Relaxed structures: amorphous SiO2/HfO2 with an oxide layer of 75% Po and 25% Sr

Each slab has the added oxide between SiO2 below and HfO2 above. Learned potentials melted, quenched and relaxed it. DFT then relaxed only its middle, for up to 12 steps.

A slab (Hf24O110Po6Si24Sr2), relaxed in r2SCAN:
166
Lattice="10.5 0 0 0 10.5 0 0 0 30" pbc="T T F"
O 3.967 4.629 5.366
O 3.258 1.998 5.602
O 1.226 3.705 5.658
O 4.621 7.228 5.699
Si 2.859 3.557 5.961
O 6.643 5.344 6.029
Si 5.016 5.669 6.113
O 9.648 1.973 6.43
O 9.304 4.615 6.409
O 6.356 9.007 6.364
O 3.869 9.921 6.418
O 8.404 7.239 6.467
Si 10.417 3.417 6.64
Si 4.815 8.59 6.633
O 8.76 9.915 6.591
Si 3.644 0.997 6.848
Si 8.084 5.656 6.794
Si 7.81 8.662 6.996
Si 8.967 0.831 7.379
O 5.014 1.647 7.437
O 2.965 3.715 7.573
O 4.716 5.544 7.691
O 7.546 1.38 7.937
O 2.458 1.23 7.99
O 0.539 3.223 8.159
O 4.599 8.04 8.163
O 2.336 6.853 8.347
O 8.011 5.58 8.423
Si 2.073 2.758 8.525
Si 6.07 1.26 8.584
Si 3.93 6.607 8.589
O 7.625 8.585 8.629
O 9.85 0.458 8.673
O 5.637 10.237 8.952
O 10.43 6.488 9.147
O 0.984 8.976 9.238
Si 1.237 7.373 9.424
Si 9.025 5.843 9.678
Si 6.696 9.308 9.722
O 5.98 2.256 9.84
Si 0.139 10.211 9.869
O 2.362 3.152 10.032
O 4.167 6.247 10.144
O 9.273 4.41 10.404
O 7.466 0.001 10.511
O 1.106 0.785 10.666
O 8.432 6.845 10.807
O 6.2 8.226 10.803
O 1.812 7.005 10.928
O 9.757 9.635 11.1
Si 5.774 2.468 11.425
Si 3.191 6.26 11.433
Si 2.895 3.187 11.535
O 4.184 2.246 11.724
O 5.955 4.05 11.719
Si 7.299 7.492 11.769
O 9.825 2.299 11.936
Si 9.548 3.956 11.939
O 3.055 4.73 11.976
Si 0.714 1.411 12.129
Po 8.268 0.097 12.321
O 6.634 1.577 12.455
O 1.856 2.47 12.56
O 0.255 4.76 12.583
O 6.634 6.348 12.639
O 3.732 7.104 12.673
O 7.865 8.63 12.795
O 8.24 4.186 12.855
Si 6.731 4.777 12.937
O 0.431 0.32 13.283
Po 0.83 8.68 13.689
Si 3.781 7.502 14.257
O 2.791 8.865 14.33
O 6.194 4.481 14.414
O 10.463 6.831 14.531
Po 0.743 4.893 14.705
Po 3.956 2.727 14.837
O 5.269 7.681 14.791
O 2.947 6.467 15.164
O 2.966 1.146 15.334
O 9.724 3.796 15.336
O 0.155 9.143 15.483
Po 7.599 3.098 15.585
O 8.477 1.111 15.918
O 5.536 2.29 16.011
O 2.958 3.85 16.201
O 8.123 6.997 16.299
Hf 6.146 7.093 16.532
O 0.888 5.84 16.733
Hf 10.025 7.389 16.733
Po 9.985 0.398 16.972
O 4.998 5.574 16.99
Sr 3.046 10.059 17.039
Hf 2.99 5.761 17.11
O 5.058 8.621 17.287
O 7.577 3.862 17.404
O 8.86 9.303 17.504
O 1.023 8.511 17.947
Sr 4.773 3.166 18.258
O 9.926 1.773 18.513
O 2.568 1.71 18.646
O 2.672 4.514 18.722
O 9.562 6.851 18.718
O 6.704 1.807 18.765
O 3.342 7.032 18.759
O 6.565 7.117 18.836
O 10.028 4.185 19.043
Hf 8.331 2.957 19.172
Hf 1.22 3.156 19.322
Hf 4.962 8.461 19.268
Hf 8.411 8.454 19.385
O 4.572 10.409 19.428
Si 0.981 8.611 19.597
O 10.067 9.306 19.995
O 6.79 9.438 20.016
O 2.26 9.507 19.991
O 4.83 4.79 20.235
O 7.975 4.647 20.319
Hf 2.961 0.812 20.438
Hf 6.335 0.858 20.444
Hf 9.931 5.703 20.39
Hf 3.044 5.79 20.388
Hf 6.44 5.883 20.529
O 1.123 7.251 20.578
O 1.271 4.736 20.746
O 4.657 1.927 20.937
O 8.037 1.948 20.91
O 1.375 2.029 20.926
O 8.262 7.149 20.965
O 4.728 7.283 20.954
O 2.951 0.764 22.592
O 6.448 0.766 22.59
O 9.947 0.764 22.587
O 2.951 6.014 22.591
O 6.444 6.015 22.592
O 9.949 6.013 22.588
O 2.952 3.291 22.783
O 6.446 3.292 22.785
O 9.95 3.289 22.783
O 2.951 8.541 22.784
O 6.447 8.543 22.782
O 9.949 8.541 22.783
Hf 1.201 2.175 23.071
Hf 4.699 2.174 23.075
Hf 8.198 2.175 23.072
Hf 1.199 7.426 23.069
Hf 4.699 7.424 23.073
Hf 8.198 7.426 23.072
Hf 2.951 4.761 24.174
Hf 6.448 4.76 24.176
Hf 9.95 4.761 24.171
Hf 2.951 10.01 24.175
Hf 6.45 10.011 24.174
Hf 9.95 10.014 24.172
O 1.195 0.806 24.545
O 8.201 0.805 24.547
O 1.196 6.055 24.541
O 4.699 6.054 24.549
O 8.201 6.052 24.542
O 4.703 0.805 24.55
O 1.202 3.613 24.598
O 4.697 3.611 24.606
O 8.198 3.611 24.598
O 1.202 8.865 24.596
O 4.7 8.862 24.602
O 8.198 8.863 24.598

A slab (Hf24O110Po6Si24Sr2), relaxed in r2SCAN:
166
Lattice="10.5 0 0 0 10.5 0 0 0 30" pbc="T T F"
O 2.502 4.258 5.394
O 5.231 5.897 5.617
O 10.445 3.09 5.813
Si 3.899 4.96 6.044
O 7.493 2.953 6.238
O 7.966 6.501 6.273
Si 1.437 3.488 6.407
O 4.702 3.563 6.372
Si 9.06 3.06 6.753
Si 6.396 6.218 6.761
O 0.376 6.528 6.786
O 3.147 6.063 7.017
O 2.119 2.193 7.072
Si 6.14 3.351 7.121
Si 9.309 6.097 7.156
O 9.16 4.525 7.398
O 5.918 7.503 7.616
O 6.425 4.864 7.698
Si 1.668 5.991 7.707
O 9.197 1.808 7.787
O 1.319 4.409 7.767
O 5.834 2.175 8.19
O 3.481 0.656 8.436
O 5.696 10.062 8.355
Si 2.323 1.757 8.624
O 9.209 6.753 8.604
Si 6.169 8.598 8.776
Si 5.029 0.92 8.855
O 7.749 8.847 8.967
O 0.892 1.212 9.146
O 1.892 6.64 9.187
Si 9.854 1.72 9.269
O 3.11 2.929 9.595
Si 8.417 7.582 9.726
O 9.85 3.175 9.891
O 9.18 0.549 10.17
O 5.35 8.452 10.179
O 7.232 6.603 10.282
O 5.315 4.529 10.43
O 5.127 0.697 10.485
Si 1.548 6.1 10.688
Si 3.809 3.877 10.762
O 9.239 8.343 10.902
O 0.089 5.407 10.962
O 7.983 4.361 11.141
O 2.782 5.119 11.064
Si 6.651 5.281 11.064
O 3.175 9.507 11.122
Si 4.802 9.69 11.136
Si 9.597 4.08 11.193
Si 9.543 9.934 11.298
O 0.634 9.891 11.587
O 1.696 7.372 11.686
Si 1.92 8.989 11.97
O 3.975 3.136 12.184
O 9.962 3.297 12.536
O 6.231 5.762 12.564
O 5.423 9.523 12.593
O 8.703 10.317 12.629
O 2.364 1.402 13.283
Si 3.116 2.801 13.558
Po 7.681 8.6 13.602
O 2.166 9.025 13.566
O 2.118 4.13 13.763
Sr 3.117 6.516 13.881
Si 6.642 5.4 14.134
Sr 7.667 1.85 14.18
O 7.79 4.314 14.209
Po 0.109 4.337 14.456
O 9.464 8.206 14.476
Po 1.04 0.297 14.57
O 4.151 2.644 14.787
O 6.904 9.964 14.823
O 5.19 5.169 14.887
O 0.896 6.245 14.852
O 6.957 6.85 14.872
Po 4.559 10.149 14.862
O 4.421 8.16 15.215
O 0.759 2.363 15.332
O 2.557 10.479 15.84
Po 0.129 7.671 16.233
O 10.296 10.094 16.245
O 6.388 2.833 16.311
O 8.807 1.783 16.415
Hf 4.571 3.859 16.454
Hf 5.496 6.908 16.458
O 10.417 4.241 16.633
O 5.21 0.194 16.66
O 2.521 3.585 16.833
Si 1.023 3.031 16.881
O 3.748 5.859 16.959
O 9.107 6.672 17.054
Si 7.65 2.546 17.242
O 6.182 5.2 17.488
O 6.329 8.188 17.572
O 0.76 1.828 17.943
Hf 9.619 0.376 17.956
O 1.036 6.645 18.149
O 8.243 3.688 18.281
Hf 6.13 10.031 18.315
O 7.36 1.364 18.371
O 4.047 8.887 18.388
O 4.353 3.629 18.497
O 8.245 9.497 18.544
Po 2.749 0.081 18.564
Hf 9.695 5.392 18.574
O 0.719 9.533 18.608
O 0.949 4.228 18.817
Hf 2.767 5.285 18.77
O 4.639 0.756 19.136
Si 6.254 5.376 19.114
O 7.591 6.247 19.386
O 4.89 6.2 19.475
O 9.648 1.501 19.872
O 9.814 6.831 20.02
Hf 0.892 8.083 20.004
O 2.482 1.599 20.087
Hf 0.78 2.732 20.119
O 2.567 6.837 20.135
Hf 4.264 7.983 20.142
Hf 8.151 8.133 20.069
Hf 4.464 2.524 20.158
Hf 7.901 2.603 20.15
O 6.293 4.194 20.288
O 6.179 8.979 20.319
O 9.585 4.061 20.542
O 2.666 9.407 20.496
O 2.813 4.117 20.557
O 6.252 1.712 20.716
O 9.723 9.246 20.678
O 0.94 2.974 22.199
O 4.438 2.974 22.2
O 7.94 2.977 22.198
O 0.941 8.225 22.201
O 4.439 8.225 22.202
O 7.943 8.226 22.201
O 0.944 0.251 22.395
O 4.444 0.25 22.395
O 7.944 0.252 22.393
O 0.946 5.502 22.396
O 4.445 5.501 22.395
O 7.945 5.503 22.393
Hf 2.694 4.386 22.685
Hf 6.195 4.388 22.683
Hf 9.695 4.388 22.683
Hf 2.693 9.637 22.687
Hf 6.194 9.639 22.684
Hf 9.694 9.638 22.686
Hf 0.944 1.724 23.783
Hf 4.445 1.724 23.784
Hf 7.945 1.724 23.782
Hf 0.946 6.973 23.786
Hf 4.446 6.971 23.786
Hf 7.946 6.973 23.785
O 2.695 0.575 24.209
O 6.196 0.576 24.208
O 9.694 0.576 24.209
O 2.691 3.016 24.158
O 6.192 3.018 24.154
O 9.691 3.018 24.155
O 2.697 5.825 24.21
O 6.197 5.826 24.209
O 9.695 5.826 24.209
O 2.691 8.266 24.161
O 6.192 8.267 24.157
O 9.694 8.267 24.159

A slab (Hf24O110Po6Si24Sr2), relaxed in r2SCAN:
166
Lattice="10.5 0 0 0 10.5 0 0 0 29" pbc="T T F"
O 4.016 4.548 5.011
O 1.372 5.433 5.13
O 9.2 5.596 5.083
O 5.059 8.904 5.092
O 6.581 5.103 5.217
O 3.246 7.139 5.19
O 7.426 7.683 5.256
O 7.062 10.428 5.329
O 5.934 2.507 5.375
O 8.515 2.015 5.478
O 2.529 9.743 5.469
Si 2.9 5.617 5.598
O 0.161 3.307 5.651
Si 5.436 4.038 5.682
Si 7.759 6.128 5.665
O 0.315 0.647 5.781
Si 0.003 4.905 5.804
Si 3.629 8.592 5.762
Si 6.535 8.962 5.758
Si 7.073 1.446 5.908
Si 9.963 1.967 6.181
Si 1.467 10.311 6.554
O 2.956 5.472 7.224
O 5.168 4.098 7.298
O 7.894 6.068 7.276
O 0.84 8.974 7.272
O 10.377 5.223 7.403
O 3.792 8.636 7.398
O 6.391 8.9 7.397
O 7.075 1.338 7.527
O 2.117 0.875 7.628
O 9.82 1.981 7.801
O 5.305 6.587 7.757
Si 4.356 5.309 8.022
O 4.625 1.343 8.106
Si 5.158 8.145 8.139
Si 9.157 5.873 8.256
O 9.66 7.355 8.732
Si 0.027 8.737 8.691
Si 3.18 1.193 8.79
Si 6.07 1.557 8.817
O 9.498 10.039 8.896
Si 9.75 1.113 9.156
O 8.744 4.849 9.423
O 2.614 2.573 9.452
O 6.196 3.007 9.545
O 4.31 4.941 9.589
O 5.08 8.475 9.706
O 1.157 8.727 9.822
O 3.433 0.085 9.984
O 6.066 0.398 10.002
O 8.74 2.077 10.02
O 0.593 1.153 10.105
Si 9.171 3.618 10.374
O 0.321 3.715 10.464
Si 5.321 4.019 10.51
Si 4.851 9.897 10.487
Si 1.428 2.506 10.553
O 6.269 5.087 11.301
O 4.533 3.081 11.529
O 8.585 3.956 11.822
Po 1.236 9.431 11.766
O 1.932 2.329 12.049
O 2.399 7.802 12.102
O 10.098 8.457 12.083
O 4.717 9.52 12.062
Si 7.44 5.023 12.462
Sr 0.396 5.855 12.482
O 8.188 6.382 12.756
Po 4.284 7.701 13.109
O 2.648 4.919 13.176
Po 3.4 3.123 13.303
O 6.893 4.199 13.751
Sr 8.68 8.325 14.033
O 10.02 4.135 14.169
O 1.109 9.587 14.244
Po 8.319 2.645 14.295
O 5.941 8.306 14.348
O 2.367 1.636 14.526
O 0.498 6.983 14.583
O 9.776 1.05 14.733
O 3.131 7.967 14.73
Si 1.494 8.163 15.036
O 6.883 1.412 15.102
Po 1.024 0.787 15.656
Si 6.016 8.607 15.972
Po 10.238 4.686 16.089
O 8.502 3.461 16.237
O 5.444 10.125 16.236
Si 5.995 1.147 16.422
O 7.614 8.422 16.375
O 0.923 3.125 16.519
O 4.821 2.235 16.605
O 1.238 8.565 16.554
O 5.11 7.591 16.82
O 6.878 1.249 17.825
O 9.862 7.024 18.19
O 2.652 1.748 18.302
O 9.854 1.775 18.34
O 2.767 4.275 18.336
O 9.774 4.306 18.339
O 9.826 9.585 18.307
Hf 4.351 2.974 18.409
O 6.285 3.967 18.381
O 2.715 7.016 18.359
Hf 8.23 8.342 18.387
O 2.825 9.553 18.388
Hf 8.112 2.868 18.552
Hf 1.063 8.233 18.576
Hf 4.38 8.234 18.564
O 6.31 9.121 18.604
Hf 1.051 2.927 18.711
O 7.792 6.66 19.535
O 4.725 1.45 19.702
Hf 6.362 0.203 19.84
Hf 2.774 5.622 19.831
Hf 9.749 5.694 19.814
O 4.74 6.653 19.782
Hf 2.824 0.378 19.859
Hf 9.823 0.377 19.879
Hf 6.274 5.327 19.89
O 7.991 1.502 20.062
O 0.984 6.74 20.098
O 1.055 1.503 20.198
O 1.027 4.245 20.289
O 4.493 4.169 20.302
O 8.092 4.187 20.284
O 8.162 9.435 20.279
O 1.05 9.479 20.285
O 4.514 9.493 20.35
O 2.802 0.109 21.974
O 6.305 0.108 21.971
O 9.802 0.109 21.977
O 2.804 5.357 21.962
O 6.306 5.358 21.961
O 9.804 5.357 21.961
O 2.804 2.828 22.161
O 6.301 2.829 22.162
O 9.802 2.83 22.163
O 2.804 8.083 22.166
O 6.302 8.082 22.165
O 9.803 8.082 22.166
Hf 1.053 3.943 22.443
Hf 4.553 3.942 22.445
Hf 8.052 3.944 22.444
Hf 1.053 9.197 22.458
Hf 4.554 9.195 22.456
Hf 8.053 9.196 22.457
Hf 2.803 6.604 23.548
Hf 6.302 6.605 23.548
Hf 9.802 6.603 23.548
Hf 2.803 1.359 23.556
Hf 6.302 1.357 23.555
Hf 9.801 1.361 23.557
O 1.054 0.063 23.933
O 4.557 0.061 23.93
O 8.051 0.062 23.933
O 1.052 5.309 23.918
O 4.554 5.308 23.919
O 8.055 5.31 23.918
O 1.053 2.505 23.973
O 4.551 2.503 23.976
O 8.051 2.505 23.974
O 1.053 7.749 23.977
O 4.551 7.749 23.978
O 8.051 7.75 23.977

A slab (Hf24O110Po6Si24Sr2), relaxed in r2SCAN:
166
Lattice="10.5 0 0 0 10.5 0 0 0 30" pbc="T T F"
O 4.233 2.712 5.446
O 6.726 3.791 5.377
O 1.91 1.123 5.836
O 9.252 4.657 5.873
O 4.84 5.424 6.04
Si 5.255 3.833 6.062
O 0.233 6.815 6.19
O 0.331 9.541 6.211
Si 3.357 1.663 6.363
Si 7.985 3.82 6.404
O 4.16 0.255 6.59
O 8.288 2.269 6.723
O 8.543 8.26 6.665
Si 10.364 5.351 6.828
Si 10.164 8.204 6.825
Si 1.011 0.326 6.937
O 1.026 4.237 6.971
O 6.202 9.382 7.064
O 4.175 7.852 7.196
Si 4.406 6.244 7.406
Si 4.647 9.438 7.443
O 10.489 1.35 7.643
O 2.946 2.609 7.644
O 5.408 3.419 7.658
Si 7.622 9.087 7.718
O 7.623 4.59 7.795
O 3.037 5.492 7.797
Si 8.918 1.454 7.961
Si 2.288 4.052 7.972
O 8.337 10.475 8.055
O 1.908 10.267 8.162
O 9.9 5.67 8.36
O 10.433 8.205 8.439
Si 6.268 4.406 8.648
O 5.475 5.844 8.615
O 4.267 9.809 8.985
O 7.386 8.302 9.103
O 8.599 2.178 9.359
Si 10.288 6.881 9.366
O 1.843 4.123 9.497
Si 2.743 10.068 9.521
O 6.492 3.635 10.049
O 1.25 6.616 10.013
O 2.965 0.801 10.536
O 9.225 7.138 10.546
O 1.974 9.002 10.467
Si 7.673 2.629 10.599
Si 7.815 7.947 10.634
O 3.879 7.343 10.67
O 0.667 2.158 10.752
Si 1.322 3.678 10.914
Si 2.27 7.459 10.918
O 7.14 1.328 11.403
O 6.728 7.067 11.412
Si 1.997 1.581 11.53
O 7.941 9.345 11.452
O 8.447 3.548 11.664
O 0.297 4.671 11.652
O 2.597 3.089 11.802
Po 4.947 8.414 12.088
Si 7.922 0.206 12.33
O 9.472 0.631 12.508
O 2.054 7.006 12.468
Si 9.62 4.099 12.633
O 1.526 0.944 12.938
O 3.495 9.349 13.039
O 4.629 6.717 13.264
Po 6.609 5.329 13.379
Si 0 1.327 13.543
O 10.293 2.929 13.512
O 8.873 5.172 13.564
Si 3.005 6.33 13.685
O 7.233 0.017 13.764
O 2.874 4.817 13.94
O 5.852 3.857 14.39
Po 1.646 9.063 14.457
Sr 3.361 2.667 14.884
O 0.017 0.772 15.008
O 7.001 6.436 15.026
O 2.632 7.294 14.962
Po 9.004 6.49 15.73
O 2.717 10.073 15.709
Hf 7.109 0.429 15.758
O 5.549 1.698 15.826
O 0.115 8.351 15.753
O 8.083 2.397 15.971
O 1.118 3.196 16.4
O 6.404 9.147 16.386
Po 6.26 3.393 16.742
Hf 9.998 2.053 16.82
O 4.109 4.261 16.841
O 8.719 0.179 16.927
O 8.968 5.088 17.077
O 8.422 7.838 17.266
O 3.24 1.784 17.394
Sr 3.637 6.812 17.403
Hf 10.092 9.322 17.509
O 0.681 0.558 17.671
Si 6.784 8.204 17.663
Hf 2.472 3.607 17.827
Hf 2.719 10.459 17.757
O 6.09 6.79 18.046
O 4.246 9.118 18.104
O 1.43 8.705 18.206
O 6.319 2.165 18.358
O 1.712 5.48 18.59
O 9.944 2.705 18.675
O 6.754 9.149 19.01
Po 9.369 5.518 19.501
O 9.653 9.072 19.461
O 7.694 4.411 19.602
O 4.139 5.59 19.645
O 2.279 2.974 19.706
O 2.776 10.364 19.835
Hf 4.489 9.203 20.044
Hf 0.581 2.275 20.244
Hf 6.107 5.741 20.153
Hf 6.568 2.04 20.31
O 8.046 6.935 20.255
Hf 1.176 9.064 20.253
Hf 2.333 5.919 20.419
O 2.917 7.831 20.39
O 8.04 0.684 20.531
Hf 7.986 9.238 20.561
O 5.362 0.453 20.782
O 0.462 7.179 20.792
O 0.336 0.377 20.879
O 5.622 3.826 20.87
O 10.494 4.133 20.855
O 5.524 7.585 20.876
O 1.517 2.187 22.461
O 6.767 2.19 22.46
O 1.514 5.677 22.462
O 6.766 5.68 22.462
O 1.513 9.178 22.458
O 6.763 9.183 22.457
O 9.486 9.181 22.649
O 4.239 2.18 22.661
O 9.488 2.181 22.655
O 4.237 5.678 22.662
O 9.487 5.68 22.658
O 4.234 9.176 22.655
Hf 0.1 0.431 22.941
Hf 5.348 0.428 22.942
Hf 0.103 3.931 22.945
Hf 5.354 3.93 22.949
Hf 0.1 7.43 22.941
Hf 5.349 7.428 22.945
Hf 2.765 2.177 24.048
Hf 8.015 2.179 24.045
Hf 2.763 5.675 24.05
Hf 8.015 5.68 24.047
Hf 2.762 9.174 24.046
Hf 8.014 9.18 24.041
O 1.466 0.431 24.415
O 6.718 0.433 24.414
O 1.47 3.93 24.423
O 6.721 3.933 24.424
O 1.466 7.427 24.417
O 6.718 7.434 24.416
O 3.907 0.422 24.468
O 9.159 0.428 24.466
O 3.913 3.926 24.474
O 9.162 3.928 24.468
O 3.908 7.427 24.472
O 9.159 7.433 24.467

A slab (Hf24O110Po6Si24Sr2), relaxed in r2SCAN:
166
Lattice="10.5 0 0 0 10.5 0 0 0 30" pbc="T T F"
O 2.177 1.953 5.299
O 4.917 3.121 5.561
O 10.025 1.533 5.717
O 7.594 2.522 5.814
O 1.139 9.95 5.819
O 7.888 10.375 5.946
Si 1.027 1.058 6.078
Si 3.613 2.255 6.072
O 4.228 0.771 6.246
O 7.317 7.693 6.343
Si 8.544 1.323 6.362
Si 6.32 3.353 6.398
O 6.665 4.953 6.406
O 0.892 7.412 6.558
O 9.104 5.886 6.679
O 3.289 8.769 6.697
O 0.946 4.78 6.9
Si 1.653 8.799 6.866
Si 7.343 9.203 6.946
Si 7.544 6.204 6.986
Si 0.102 6.146 7.208
Si 4.272 9.977 7.216
O 5.803 9.532 7.338
O 3.107 3.1 7.372
O 1.308 1.248 7.683
O 6.145 2.661 7.877
Si 2.081 4.221 7.908
O 8.712 1.345 8.007
O 8.376 9.32 8.226
O 3.034 5.487 8.263
O 1.35 9.315 8.408
O 3.615 0.023 8.601
O 7.179 6.339 8.565
Si 2.012 0.276 8.794
O 10.498 6.438 8.787
Si 8.544 0.18 9.13
O 1.56 3.664 9.336
Si 6.16 2.085 9.401
O 4.788 7.088 9.415
O 7.035 0.735 9.625
Si 3.56 6.062 9.655
Si 6.361 6.969 9.843
O 4.705 1.822 10.093
O 6.681 3.458 10.108
O 2.164 0.751 10.329
Si 0.619 6.505 10.311
O 2.253 6.722 10.345
O 4.226 4.785 10.429
O 9.434 0.21 10.472
O 6.69 8.376 10.6
Si 3.759 0.725 10.88
O 10.404 2.548 10.944
Si 1.106 3.621 10.896
O 4.405 9.739 10.873
Si 5.712 4.432 10.951
O 6.54 5.842 11.018
O 0.37 5.09 11.121
O 10.325 7.653 11.082
Si 9.521 1.393 11.642
Si 5.608 9.026 11.697
O 8.142 2.075 12.148
O 2.189 3.42 12.062
O 3.669 1.138 12.426
O 5.666 3.804 12.419
O 4.955 7.891 12.627
O 6.317 10.19 12.617
Po 8.363 4.135 12.76
O 10.231 0.808 13.002
Hf 3.914 2.973 13.209
Po 10.102 8.062 13.151
O 1.507 7.446 13.387
O 3.709 5.074 13.572
O 9.429 6.223 13.604
O 9.991 3.389 13.739
Si 6.039 0.337 14.091
Po 5.458 5.956 14.139
Po 3.135 8.79 14.068
Sr 1.388 5.013 14.196
Si 10.186 1.836 14.325
O 5.657 1.891 14.274
O 7.422 4.468 14.426
O 4.85 9.959 14.867
O 1.129 1.945 14.96
O 7.291 10.396 15.049
O 3.463 2.773 15.105
O 4.225 7.429 15.225
O 7.015 7.558 15.221
O 10.048 8.169 15.336
O 9.089 1.462 15.387
O 2.116 9.185 15.701
O 5.279 4.856 15.856
Po 8.914 6.511 16.073
O 0.202 5.518 16.206
Hf 5.151 2.813 16.291
Hf 5.897 8.723 16.26
Si 7.894 0.801 16.378
Hf 1.989 2.196 16.725
O 7.017 2.182 16.732
O 2.356 4.309 16.844
Hf 0.588 8.923 17.094
O 1.094 0.417 17.312
O 3.879 1.516 17.315
O 6.591 10.279 17.346
O 9.183 7.956 17.566
O 8.862 0.372 17.692
Po 3.807 5.545 17.762
O 1.574 7.328 17.81
O 0.389 2.931 17.871
O 5.668 7.559 17.855
O 4.989 3.955 18.132
Hf 0.627 4.922 18.12
O 9.171 5.543 18.335
Sr 7.445 3.887 18.563
Hf 0.134 0.967 19.041
Hf 3.906 0.66 19.228
O 2.338 5.251 19.22
O 0.169 9.248 19.214
Hf 7.279 0.355 19.288
O 2.913 9.42 19.287
O 2.11 1.776 19.445
O 5.769 1.849 19.457
O 8.883 1.952 19.547
Hf 9.085 7.394 19.556
Hf 2.114 7.674 19.733
O 5.442 9.844 19.671
Hf 5.846 7.903 19.84
O 7.751 8.938 19.855
O 7.316 6.337 20.039
O 4.033 6.825 19.957
O 0.331 6.447 20.086
O 0.354 3.725 20.898
O 3.889 3.712 21.004
O 7.368 3.705 20.986
O 0.291 1.172 21.188
O 3.876 1.202 21.222
O 7.353 1.107 21.265
Hf 2.126 2.717 21.369
Hf 5.612 2.666 21.408
Hf 9.129 2.695 21.481
O 2.104 7.144 21.818
O 5.606 7.143 21.813
O 9.118 7.139 21.817
Hf 0.375 5.606 22.017
Hf 3.875 5.609 22.015
Hf 7.38 5.607 22.015
O 2.124 4.62 22.514
O 5.625 4.623 22.512
O 9.124 4.617 22.522
O 2.109 9.714 22.495
O 5.614 9.716 22.483
O 9.109 9.71 22.498
Hf 0.354 0.312 23.042
Hf 3.856 0.315 23.032
Hf 7.357 0.314 23.044
O 9.115 1.647 23.215
O 2.114 1.65 23.197
O 5.613 1.65 23.199
Hf 2.111 8.046 23.624
Hf 9.115 8.043 23.625
Hf 5.612 8.051 23.619
O 0.365 6.792 23.762
O 3.865 6.796 23.756
O 7.365 6.798 23.753
O 0.361 9.232 24.344
O 3.867 9.237 24.335
O 7.354 9.236 24.344
